Relaxed structures: I-42m V3S(110) on Fm-3m YH2(110)

4 cells of V3S(110) on 6 of YH2(110), with [001] along [1-1-1]; the film is strained by −0.6% and −4.2% in the plane and +1.8% along its normal. The learned potential PET-MAD placed the film on the substrate, for up to three pairs of terminations. DFT then relaxed up to 6 Å on each side of the interface, with the rest of the substrate held and the rest of the film rigid, and the same atoms of each slab alone.

The interface (84 H, 32 S, 96 V and 42 Y atoms), relaxed in r2SCAN+rVV10:
254
Lattice="7.342 5.1916 0 -7.342 10.3832 0 0 0 38.4" pbc="T T F"
H -1.824 3.96 6.846
H 1.847 3.96 6.846
H 5.518 3.96 6.846
H -1.828 6.424 6.846
H 1.843 6.424 6.846
H 5.514 6.424 6.846
H -5.495 9.152 6.846
H -1.824 9.152 6.846
H 1.847 9.152 6.846
H -5.499 11.616 6.846
H -1.828 11.616 6.846
H 1.843 11.616 6.846
Y -3.66 5.189 7.159
Y 0.011 5.189 7.159
Y 3.682 5.189 7.159
Y -7.331 10.381 7.159
Y -3.66 10.381 7.159
Y 0.011 10.381 7.159
H 0.004 1.316 8.815
Y -1.831 2.595 8.76
Y 1.84 2.595 8.76
H 0.002 3.877 8.818
H 3.673 3.877 8.818
H -3.667 6.507 8.815
H 0.004 6.507 8.815
H 3.675 6.507 8.815
Y -5.502 7.787 8.76
Y -1.831 7.787 8.76
Y 1.84 7.787 8.76
H -3.669 9.069 8.818
H 0.002 9.069 8.818
H 3.673 9.069 8.818
H -3.667 11.699 8.815
H 0.004 11.699 8.815
Y -1.831 12.979 8.76
H 0.002 14.26 8.818
H 1.835 1.317 10.648
H -1.836 3.877 10.645
H 1.835 3.877 10.645
H -1.836 6.508 10.648
H 1.835 6.508 10.648
H 5.506 6.508 10.648
H -5.507 9.068 10.645
H -1.836 9.068 10.645
H 1.835 9.068 10.645
H -1.836 11.7 10.648
H 1.835 11.7 10.648
H -1.836 14.26 10.645
Y -3.67 5.191 10.659
Y 0.001 5.191 10.659
Y 3.672 5.191 10.659
Y -7.341 10.382 10.659
Y -3.67 10.382 10.659
Y 0.001 10.382 10.659
H 0 1.298 12.48
Y -1.836 2.596 12.48
Y 1.836 2.596 12.48
H 0 3.894 12.48
H 3.671 3.894 12.48
H -3.671 6.49 12.48
H 0 6.49 12.48
H 3.671 6.49 12.48
Y -5.507 7.787 12.48
Y -1.835 7.787 12.48
Y 1.835 7.787 12.48
H -3.671 9.085 12.48
H 0 9.085 12.48
H 3.671 9.085 12.48
H -3.671 11.681 12.48
H 0 11.681 12.48
Y -1.835 12.979 12.48
H 0 14.277 12.48
Y -0.015 5.202 14.241
H 1.872 1.348 14.32
H -1.84 3.936 14.29
H 1.879 3.968 14.3
Y 3.77 5.221 14.28
H -1.879 6.452 14.31
H 1.859 6.457 14.325
H 5.555 6.528 14.299
H -5.517 9.034 14.34
H -1.872 9.029 14.322
H 1.803 9.041 14.333
Y -7.3 10.408 14.341
Y -3.676 10.373 14.334
Y -0.049 10.352 14.322
Y 3.606 10.363 14.323
H -1.838 11.714 14.344
H 1.783 11.669 14.329
H -1.782 14.262 14.345
H 0.114 1.525 16.013
H -0.083 8.897 16.01
Y -1.763 2.707 16.115
Y 1.98 2.691 16.063
H -0.095 6.505 16.105
H 3.797 6.59 16.084
Y -1.961 7.686 16.132
Y 1.832 7.713 16.148
H -3.766 8.951 16.084
H 3.61 9.028 16.132
H -3.605 11.756 16.093
H 0.134 3.973 16.206
H 3.787 3.999 16.208
H -0.076 11.635 16.198
Y 1.753 12.902 16.175
Y -1.811 13.011 16.199
H 0.031 14.294 16.207
H -3.791 6.385 16.287
H 1.964 5.711 17.177
H -1.847 4.215 17.574
Y 0.293 0.295 17.778
Y -0.307 10.099 17.782
Y -3.744 10.345 17.758
Y -0.076 5.369 17.946
Y 4.092 5.401 17.908
H 1.505 8.915 18.015
H 2.163 1.596 18.051
H 5.91 6.833 18.102
H -2.25 8.818 18.147
H -5.542 9.024 18.134
Y 3.421 10.122 18.064
H -2.06 6.333 18.167
H 1.368 11.467 18.244
H -1.927 11.559 18.221
H -1.393 14.56 18.269
H 2.855 3.719 18.655
V 2.971 2.216 19.725
V 1.288 8.59 19.803
V -1.264 1.971 19.992
V -2.229 6.208 20.041
V -2.75 8.586 20.033
V -5.771 8.738 20.042
V 6.566 4.678 20.107
V 0.896 11.199 20.128
V -2.123 11.394 20.095
V 3.336 7.48 20.18
S 0.854 2.754 20.304
V 2.453 4.493 20.251
S -2.38 3.939 20.39
S -4.358 6.928 20.377
S -0.712 9.578 20.505
S -4.156 10.383 20.486
V -0.181 4.669 20.584
S 4.529 5.563 20.58
S 1.313 6.445 20.564
S -0.459 12.919 20.567
V -0.672 7.328 21.238
V -6.281 11.096 21.172
V 2.973 9.935 21.251
V -2.577 13.729 21.254
V 2.271 3.146 22.402
V -4.677 9.198 22.446
V -2.098 9.479 22.421
V 1.621 12.05 22.396
V -0.279 2.855 22.486
V -1.816 5.13 22.547
V 5.99 5.704 22.509
V -3.131 7.059 22.48
V 4.506 7.933 22.458
V 0.558 9.648 22.493
V -3.673 11.623 22.454
V -0.99 11.776 22.528
V 0.031 14.188 22.535
V 0.811 5.328 22.622
V 3.372 5.577 22.562
V 1.895 7.74 22.552
V 1.095 0.824 23.702
V 4.742 3.415 23.718
V -0.743 7.344 23.723
V 2.941 9.939 23.727
S 0.994 3.027 24.426
S -4.507 6.938 24.399
S -0.837 9.542 24.392
S -4.219 10.407 24.412
S -2.408 3.899 24.455
S 4.655 5.59 24.469
S 1.273 6.526 24.497
S -0.574 13.002 24.475
V -1.089 2.056 24.888
V 2.577 4.657 24.92
V -0.327 4.851 24.93
V 3.377 7.459 24.92
V -2.911 8.569 24.896
V -5.803 8.77 24.895
V 0.771 11.166 24.887
V -2.15 11.35 24.905
V 2.975 2.179 25.2
V 6.646 4.775 25.2
V -2.531 6.073 25.2
V 1.14 8.668 25.2
V 1.143 0.877 26.55
V 4.814 3.473 26.55
V -0.692 7.367 26.55
V 2.979 9.962 26.55
V 0.744 3.352 26.819
V -2.146 3.573 26.819
V 4.415 5.948 26.819
V 1.525 6.169 26.819
V -4.763 7.246 26.819
V -1.092 9.842 26.819
V -3.981 10.063 26.819
V -0.31 12.658 26.819
S -0.851 1.71 27.263
S 2.82 4.305 27.263
S -0.555 5.209 27.278
S 3.116 7.805 27.278
S -2.687 8.199 27.263
S -6.061 9.102 27.278
S 0.984 10.795 27.263
S -2.39 11.698 27.278
V 2.905 2.12 27.993
V 6.576 4.716 27.993
V -2.601 6.014 27.993
V 1.07 8.609 27.993
V 0.472 1.855 29.223
V -1.027 4.064 29.235
V 1.579 4.275 29.216
V 4.143 4.451 29.223
V 0.002 6.419 29.23
V 2.644 6.66 29.235
V 5.25 6.871 29.216
V -3.928 8.169 29.216
V -1.364 8.345 29.223
V 3.672 9.015 29.23
V -5.505 10.313 29.23
V -2.862 10.554 29.235
V -0.257 10.765 29.216
V 2.307 10.941 29.223
V -1.834 12.909 29.23
V 0.809 13.15 29.235
V 2.96 2.178 30.463
V 6.631 4.774 30.463
V -2.546 6.071 30.463
V 1.125 8.667 30.463
V 0.71 3.431 31.337
V -2.118 3.535 31.345
V 4.381 6.026 31.337
V 1.553 6.131 31.345
V -4.796 7.324 31.337
V -1.125 9.92 31.337
V -3.953 10.025 31.345
V -0.282 12.62 31.345
S -0.839 1.659 31.541
S 2.832 4.255 31.541
S -2.674 8.149 31.541
S 0.997 10.744 31.541
V 1.318 1.021 31.628
V 4.989 3.617 31.628
S -0.633 5.261 31.553
V -0.517 7.51 31.628
S 3.038 7.857 31.553
S -6.139 9.155 31.553
V 3.153 10.106 31.628
S -2.468 11.75 31.553

The strained slab of I-42m V3S(110) alone (32 S and 96 V atoms), relaxed in r2SCAN+rVV10:
128
Lattice="7.342 5.1916 0 -7.342 10.3832 0 0 0 25.6" pbc="T T F"
S 0.929 3.006 6.576
S 4.601 5.603 6.57
S -4.57 6.904 6.59
S -0.899 9.5 6.591
V 3.049 2.358 7.351
V 6.72 4.954 7.352
V -2.449 6.248 7.357
V 1.223 8.843 7.358
V -1.118 2.124 7.476
V 2.554 4.72 7.475
V -2.95 8.62 7.481
V 0.721 11.216 7.481
V -0.176 4.785 7.675
V 3.496 7.38 7.675
V -5.683 8.686 7.674
V -2.012 11.283 7.673
S -2.405 4.017 7.859
S 1.267 6.613 7.859
S -4.239 10.513 7.856
S -0.568 13.109 7.857
V 1.016 1.145 8.4
V 4.687 3.743 8.4
V -0.82 7.629 8.4
V 2.85 10.225 8.4
V 2.176 3.386 9.703
V 5.848 5.982 9.704
V -3.332 7.277 9.705
V 0.338 9.873 9.705
V -0.527 3.183 9.808
V -1.951 5.412 9.785
V 3.144 5.779 9.807
V 1.72 8.007 9.785
V -4.87 9.394 9.848
V -2.363 9.671 9.809
V -3.785 11.903 9.784
V -1.201 11.99 9.848
V 1.306 12.268 9.809
V -0.114 14.499 9.785
V 0.637 5.498 9.852
V 4.308 8.094 9.852
V 0.918 1.095 10.96
V 4.588 3.691 10.96
V -0.919 7.583 10.96
V 2.752 10.179 10.96
S 0.847 3.304 11.679
S -2.559 4.198 11.732
S 4.517 5.899 11.679
S 1.112 6.794 11.732
S -4.661 7.196 11.68
S -0.99 9.791 11.68
S -4.393 10.688 11.73
S -0.722 13.284 11.73
V -1.234 2.335 12.183
V 2.437 4.931 12.183
V -0.47 5.14 12.218
V 3.201 7.736 12.218
V -3.07 8.823 12.183
V -5.976 9.034 12.218
V 0.601 11.419 12.183
V -2.305 11.63 12.218
V 2.81 2.447 12.474
V 6.481 5.043 12.474
V -2.697 6.341 12.474
V 0.974 8.937 12.474
V 0.978 1.145 13.824
V 4.649 3.741 13.824
V -0.858 7.635 13.824
V 2.813 10.231 13.824
V 0.578 3.62 14.093
V -2.311 3.841 14.093
V 4.249 6.216 14.093
V 1.36 6.437 14.093
V -4.928 7.514 14.093
V -1.257 10.11 14.093
V -4.147 10.331 14.093
V -0.476 12.927 14.093
S -1.017 1.978 14.537
S 2.654 4.574 14.537
S -2.852 8.467 14.537
S 0.819 11.063 14.537
S -0.72 5.477 14.552
S 2.951 8.073 14.552
S -6.227 9.371 14.552
S -2.555 11.966 14.552
V 2.74 2.388 15.267
V 6.411 4.984 15.267
V -2.767 6.282 15.267
V 0.904 8.878 15.267
V 0.306 2.123 16.497
V -1.192 4.333 16.509
V 1.413 4.543 16.491
V 3.977 4.719 16.497
V -0.164 6.687 16.505
V 2.479 6.928 16.509
V 5.084 7.139 16.491
V -4.093 8.437 16.491
V -1.529 8.613 16.497
V 3.507 9.283 16.505
V -5.67 10.581 16.505
V -3.028 10.822 16.509
V -0.422 11.033 16.491
V 2.142 11.209 16.497
V -2 13.177 16.505
V 0.643 13.418 16.509
V 2.795 2.446 17.737
V 6.466 5.042 17.737
V -2.712 6.34 17.737
V 0.959 8.935 17.737
V 0.545 3.699 18.611
V -2.283 3.803 18.619
V 4.216 6.295 18.611
V 1.388 6.399 18.619
V -4.962 7.592 18.611
V -1.291 10.188 18.611
V -4.119 10.293 18.619
V -0.448 12.889 18.619
S -1.004 1.927 18.816
S 2.667 4.523 18.816
S -0.798 5.529 18.827
S 2.873 8.125 18.827
S -2.84 8.417 18.816
S -6.305 9.423 18.827
S 0.831 11.013 18.816
S -2.634 12.019 18.827
V 1.152 1.289 18.902
V 4.824 3.885 18.902
V -0.683 7.779 18.902
V 2.988 10.374 18.902
